Relaxed structures: Fd-3m Y2Ti2O7(110) on P4mm BaTiO3(110)

1 cell of Y2Ti2O7(110) on 3 of BaTiO3(110), with [1-10] along [1-11]; the film is strained by −1.9% and −3.4% in the plane and +2.2% along its normal. The learned potential PET-MAD placed the film on the substrate, for up to three pairs of terminations. DFT then relaxed up to 6 Å on each side of the interface, with the rest of the substrate held and the rest of the film rigid, and the same atoms of each slab alone.

The strained slab of Fd-3m Y2Ti2O7(110) alone (84 O, 24 Ti and 24 Y atoms), relaxed in r2SCAN+rVV10:
132
Lattice="4.0379 5.6231 0 -8.0758 5.6231 0 0 0 35.84" pbc="T T F"
O -2.182 2.483 6.791
O 0.057 5.585 6.797
Y 0.153 3.185 7.087
Ti 1.769 6.276 7.16
O -0.259 0.913 7.379
O 2.199 4.307 7.351
O -6.24 7.62 8.321
O -3.249 5.574 8.738
O -3.444 9.884 8.718
Y -3.025 3.296 8.786
O -0.821 3.854 8.84
Ti -7.259 6.115 8.847
Y -1.007 6.105 8.771
O -0.983 8.215 8.775
Ti -5.139 9.066 8.832
O 1.331 6.576 8.889
O 2.04 4.189 10.245
O -5.908 5.65 10.245
O -0.187 1.063 10.272
O -4.235 7.998 10.257
Ti -4.018 6.091 10.352
Y -2.081 8.946 10.444
Y -0.186 3.406 10.835
Ti 1.938 6.139 10.767
O -2.259 2.354 11.009
O -3.876 4.274 10.959
O 0.143 5.701 11.018
O -2.239 6.563 10.963
O 2.656 5.645 12.416
Y -6.978 6.106 12.427
Y -5.03 8.847 12.437
O -3.008 9.586 12.404
O 0.958 2.636 12.487
Ti -3.154 3.373 12.468
O -1.435 4.279 12.485
Ti -1.137 6.185 12.471
O -4.722 6.57 12.462
O -0.708 8.005 12.471
O -2.267 2.396 13.953
O -3.926 4.27 13.951
O 0.103 5.699 13.95
O -2.255 6.588 13.954
Y -0.069 3.334 14.275
Ti -4.103 6.142 14.277
Ti 1.951 6.145 14.274
Y -2.087 8.954 14.277
O -0.237 0.968 14.601
O 2.132 4.27 14.601
O -5.953 5.699 14.603
O -4.285 8.017 14.603
O 1.298 2.387 16.1
Y -3.096 3.331 16.099
O -1.05 4.002 16.099
O -3.462 5.701 16.098
Ti -7.134 6.145 16.097
Y -1.076 6.143 16.099
O 1.309 6.584 16.098
O -1.105 8.287 16.099
Ti -5.116 8.956 16.097
O -3.456 9.904 16.097
O -0.236 0.965 17.597
O 2.131 4.27 17.595
O -5.954 5.699 17.594
O -4.286 8.019 17.597
Y -0.068 3.331 17.921
Ti -4.106 6.145 17.918
Ti 1.954 6.142 17.921
Y -2.088 8.957 17.919
O -2.267 2.393 18.246
O -3.925 4.27 18.245
O 0.104 5.699 18.246
O -2.256 6.591 18.244
O 0.914 2.664 19.742
Ti -3.097 3.333 19.741
O -1.437 4.281 19.74
O 2.595 5.701 19.742
Y -7.133 6.143 19.743
Ti -1.077 6.145 19.741
O -4.748 6.584 19.742
O -0.721 8.01 19.743
Y -5.115 8.954 19.742
O -3.069 9.625 19.743
O -2.267 2.396 21.24
O -3.926 4.27 21.238
O 0.103 5.699 21.237
O -2.255 6.588 21.241
Y -0.069 3.334 21.563
Ti -4.103 6.142 21.565
Ti 1.951 6.145 21.561
Y -2.087 8.954 21.564
O -0.237 0.968 21.888
O 2.132 4.27 21.889
O -5.953 5.699 21.89
O -4.285 8.017 21.89
O 1.318 2.377 23.373
Y -3.014 3.223 23.409
O -0.989 3.961 23.442
O -3.397 5.644 23.425
Y -0.921 6.106 23.416
Ti -7.199 6.185 23.369
O 1.334 6.57 23.377
O -1.062 8.258 23.356
Ti -5.176 8.998 23.371
O -3.451 9.902 23.351
O -5.912 5.701 24.826
O -4.274 7.977 24.833
O -0.218 0.928 24.882
O 2.19 4.276 24.885
Y -2.21 9.033 25.004
Ti -4.122 6.142 25.07
Y -0.066 3.326 25.409
Ti 2.038 6.089 25.504
O -2.212 2.368 25.594
O -4.011 4.186 25.595
O 0.155 5.651 25.604
O -2.202 6.682 25.571
Ti -3.123 3.445 27.014
Ti -1.206 6.118 27.002
O -4.727 6.577 26.956
O -2.839 9.475 27.003
O 1.034 2.594 27.076
O -1.426 4.262 27.14
O 2.802 5.58 27.114
Y -7.067 6.108 27.072
Y -5.047 8.923 27.058
O -0.178 7.618 27.522
O -3.851 4.309 28.505
O -2.277 6.531 28.48
Ti -4.287 6.278 28.681
Y -1.875 8.818 28.752
O -6 5.583 29.054
O -4.197 8.108 29.062
